Relaxed surfaces of Mo3B2 (P4/mbm)

Miller indices refer to the conventional cell with roughly a = 6.0 Å, c = 3.2 Å. A slab's termination, or an adsorbate's site, needn't be the most stable one. Unless it was free, the lattice is the bulk crystal's, which may come from another functional.

A (201) slab with H2O added as an adsorbate (B16H2Mo24O), relaxed in r2SCAN with the first 20 atoms held:
43
Lattice="6.0099 0 0 0 8.7002 0 0 0 22.074" pbc="T T F"
B 5.302 0.59 6.159
B 3.713 4.94 6.159
Mo 4.175 2.642 6.393
Mo 4.84 6.992 6.393
Mo 3.016 0.228 6.521
Mo 5.998 4.578 6.521
B 2.327 4.049 6.751
B 0.678 8.399 6.751
Mo 0.969 2.028 6.921
Mo 2.036 6.378 6.921
B 5.35 2.929 8.272
B 3.665 7.279 8.272
Mo 4.913 0.579 8.452
Mo 4.102 4.929 8.452
Mo 3.002 2.482 8.637
Mo 0.003 6.832 8.637
Mo 1.042 4.327 8.99
Mo 1.963 8.677 8.99
B 0.656 1.988 9.178
B 2.349 6.338 9.178
B 3.661 0.883 10.391
B 5.357 5.229 10.395
Mo 4.972 2.893 10.591
Mo 4.048 7.248 10.576
Mo 6.009 0.396 10.94
Mo 3.005 4.743 10.93
Mo 1.917 2.291 11.121
Mo 1.096 6.644 11.119
B 0.654 4.275 11.308
B 2.345 8.644 11.296
Mo 3.967 0.839 12.632
Mo 5.042 5.203 12.64
B 3.67 3.17 12.755
B 5.334 7.525 12.82
Mo 2.999 6.989 13.048
Mo 0.002 2.654 13.133
Mo 1.18 0.226 13.176
Mo 1.84 4.588 13.175
B 2.301 2.284 13.416
B 0.714 6.636 13.418
H 4.438 2.74 15.298
O 5.405 2.775 15.362
H 5.609 3.686 15.612

A (201) slab with NH3 added as an adsorbate (B16H3Mo24N), relaxed in r2SCAN with the first 20 atoms held:
44
Lattice="6.0099 0 0 0 8.7002 0 0 0 22.074" pbc="T T F"
B 5.302 0.59 6.159
B 3.713 4.94 6.159
Mo 4.175 2.642 6.393
Mo 4.84 6.992 6.393
Mo 3.016 0.228 6.521
Mo 5.998 4.578 6.521
B 2.327 4.049 6.751
B 0.678 8.399 6.751
Mo 0.969 2.028 6.921
Mo 2.036 6.378 6.921
B 5.35 2.929 8.272
B 3.665 7.279 8.272
Mo 4.913 0.579 8.452
Mo 4.102 4.929 8.452
Mo 3.002 2.482 8.637
Mo 0.003 6.832 8.637
Mo 1.042 4.327 8.99
Mo 1.963 8.677 8.99
B 0.656 1.988 9.178
B 2.349 6.338 9.178
B 3.658 0.877 10.399
B 5.354 5.232 10.391
Mo 4.965 2.897 10.574
Mo 4.045 7.243 10.592
Mo 0 0.393 10.932
Mo 3.005 4.747 10.94
Mo 1.91 2.294 11.12
Mo 1.083 6.64 11.119
B 0.658 4.293 11.296
B 2.352 8.622 11.311
Mo 3.973 0.852 12.645
Mo 5.045 5.189 12.633
B 3.68 3.174 12.823
B 5.345 7.52 12.759
Mo 0.005 2.638 13.048
Mo 1.163 0.239 13.175
Mo 1.825 4.578 13.172
Mo 3.002 7.006 13.158
B 2.288 2.287 13.423
B 0.703 6.635 13.419
H 4.593 7.046 15.411
N 3.582 7.133 15.37
H 3.323 8.036 15.751
H 3.169 6.405 15.939

A (211) slab with H2O added as an adsorbate (B40H2Mo60O), relaxed in r2SCAN with the first 53 atoms held:
103
Lattice="8.7002 0 0 -4.1515 12.7812 0 0 0 24.7967" pbc="T T F"
Mo 8.661 0.035 6.183
B 6.134 5.884 6.806
B -0.281 12.244 6.808
Mo -0.307 5.531 6.907
Mo 2.017 11.955 6.899
B 2.68 2.815 6.958
Mo 6.661 3.604 7.034
B 4.951 9.177 6.958
Mo 0.198 9.957 7.032
B 4.048 10.676 7.073
Mo 4.132 4.56 7.192
Mo -2.338 10.985 7.175
B 7.008 1.248 7.255
Mo 0.349 2.388 7.28
B 1.795 4.282 7.262
Mo 2.637 8.834 7.305
B 0.583 7.604 7.4
Mo 4.695 1.668 7.468
Mo -1.712 8.082 7.486
Mo 2.301 0.735 7.914
Mo 4.568 7.128 7.95
Mo 2.095 6.253 8.617
Mo 4.323 12.653 8.714
B 6.149 0.309 8.783
B -0.271 6.7 8.777
B 5.011 3.505 8.919
B -1.423 9.899 8.915
Mo 0.207 4.345 9.076
Mo 6.381 5.372 9.105
Mo 2.47 10.687 9.053
Mo -0.042 11.739 9.1
Mo 2.641 3.204 9.256
B 4.074 5.096 9.342
Mo 4.919 9.602 9.251
B -2.361 11.497 9.339
B 0.669 1.932 9.466
Mo 7.046 2.384 9.452
B 2.94 8.321 9.463
Mo 0.606 8.748 9.476
Mo 4.554 1.477 10.091
Mo -1.885 7.873 10.099
Mo 2.078 0.608 10.737
B -0.257 1.015 10.791
Mo 4.349 7.006 10.755
B 2.017 7.388 10.755
B 7.293 4.245 10.923
B 0.869 10.626 10.917
Mo 2.473 5.042 11.148
Mo -0.011 6.141 11.076
Mo 4.747 11.433 11.148
Mo 2.246 12.536 11.083
Mo 4.957 3.943 11.221
Mo -1.451 10.329 11.214
B 6.354 5.84 11.374
B -0.075 12.236 11.382
B 2.929 2.695 11.543
Mo 0.598 3.08 11.542
B 5.202 9.069 11.505
Mo 2.866 9.474 11.559
Mo 6.831 2.21 12.197
Mo 0.39 8.607 12.209
Mo 4.34 1.337 12.823
B 2.006 1.762 12.835
Mo -2.104 7.699 12.848
B 4.28 8.154 12.828
Mo 0.028 0.482 13.046
B 0.871 4.988 12.955
Mo 2.307 6.884 13.041
B 3.154 11.371 12.95
Mo -1.435 4.708 13.193
Mo 4.739 5.737 13.217
Mo 0.838 11.126 13.202
Mo -1.676 12.176 13.246
B 6.366 0.187 13.377
B -0.065 6.578 13.379
B 5.215 3.382 13.519
B -1.209 9.778 13.516
Mo 5.166 10.223 13.567
Mo 2.85 3.83 13.685
Mo 0.379 2.955 14.348
Mo 2.646 9.352 14.369
Mo 6.659 2 14.81
Mo 0.249 8.42 14.832
B 4.363 2.479 14.9
Mo 2.309 1.238 14.992
B 3.154 5.805 15.035
Mo 4.598 7.708 15.017
B -2.074 8.849 15.042
Mo 0.817 5.523 15.105
Mo 3.125 11.886 15.109
B -3.259 12.158 15.215
Mo 4.749 0.128 15.272
B 0.002 0.894 15.337
Mo -1.709 6.482 15.26
B 2.268 7.273 15.341
Mo 5.254 4.557 15.387
Mo -1.228 10.905 15.407
B -1.185 4.199 15.491
B 1.077 10.624 15.498
Mo 4.98 10.017 16.176
H 2.774 10.148 17.55
O 3.6 9.8 17.945
H 3.425 8.859 18.084

A (211) slab with NH3 added as an adsorbate (B40H3Mo60N), relaxed in r2SCAN with the first 53 atoms held:
104
Lattice="8.7002 0 0 -4.1515 12.7812 0 0 0 24.7967" pbc="T T F"
Mo 8.661 0.035 6.183
B 6.134 5.884 6.806
B -0.281 12.244 6.808
Mo -0.307 5.531 6.907
Mo 2.017 11.955 6.899
B 2.68 2.815 6.958
Mo 6.661 3.604 7.034
B 4.951 9.177 6.958
Mo 0.198 9.957 7.032
B 4.048 10.676 7.073
Mo 4.132 4.56 7.192
Mo -2.338 10.985 7.175
B 7.008 1.248 7.255
Mo 0.349 2.388 7.28
B 1.795 4.282 7.262
Mo 2.637 8.834 7.305
B 0.583 7.604 7.4
Mo 4.695 1.668 7.468
Mo -1.712 8.082 7.486
Mo 2.301 0.735 7.914
Mo 4.568 7.128 7.95
Mo 2.095 6.253 8.617
Mo 4.323 12.653 8.714
B 6.149 0.309 8.783
B -0.271 6.7 8.777
B 5.011 3.505 8.919
B -1.423 9.899 8.915
Mo 0.207 4.345 9.076
Mo 6.381 5.372 9.105
Mo 2.47 10.687 9.053
Mo -0.042 11.739 9.1
Mo 2.641 3.204 9.256
B 4.074 5.096 9.342
Mo 4.919 9.602 9.251
B -2.361 11.497 9.339
B 0.669 1.932 9.466
Mo 7.046 2.384 9.452
B 2.94 8.321 9.463
Mo 0.606 8.748 9.476
Mo 4.554 1.477 10.091
Mo -1.885 7.873 10.099
Mo 2.078 0.608 10.737
B -0.257 1.015 10.791
Mo 4.349 7.006 10.755
B 2.017 7.388 10.755
B 7.293 4.245 10.923
B 0.869 10.626 10.917
Mo 2.473 5.042 11.148
Mo -0.011 6.141 11.076
Mo 4.747 11.433 11.148
Mo 2.246 12.536 11.083
Mo 4.957 3.943 11.221
Mo -1.451 10.329 11.214
B 6.354 5.839 11.374
B -0.075 12.236 11.382
B 2.929 2.695 11.543
Mo 0.597 3.08 11.543
B 5.202 9.068 11.504
Mo 2.865 9.473 11.558
Mo 6.83 2.209 12.197
Mo 0.391 8.607 12.207
Mo 4.341 1.336 12.822
B 2.007 1.762 12.836
Mo -2.105 7.698 12.849
B 4.279 8.156 12.829
Mo 0.027 0.481 13.049
B 0.871 4.989 12.955
Mo 2.309 6.885 13.042
B 3.155 11.37 12.952
Mo -1.434 4.706 13.193
Mo 4.74 5.739 13.22
Mo 0.838 11.127 13.201
Mo -1.676 12.175 13.243
B 6.367 0.186 13.38
B -0.065 6.578 13.379
B 5.215 3.383 13.519
B -1.209 9.777 13.513
Mo 5.17 10.225 13.552
Mo 2.85 3.829 13.687
Mo 0.379 2.955 14.349
Mo 2.648 9.353 14.37
Mo 6.659 2 14.812
Mo 0.251 8.423 14.831
B 4.363 2.478 14.9
Mo 2.31 1.235 14.992
B 3.155 5.808 15.037
Mo 4.598 7.723 15.027
B -2.07 8.847 15.029
Mo 0.817 5.525 15.105
Mo 3.13 11.88 15.114
B -3.26 12.159 15.212
Mo 4.752 0.125 15.268
B 0.003 0.894 15.338
Mo -1.709 6.482 15.258
B 2.266 7.275 15.341
Mo 5.253 4.56 15.387
Mo -1.241 10.901 15.41
B -1.185 4.2 15.493
B 1.069 10.621 15.493
Mo 4.998 10.013 16.191
H 2.824 9.754 17.72
N 3.753 9.969 18.085
H 3.682 10.857 18.571
H 3.997 9.25 18.76
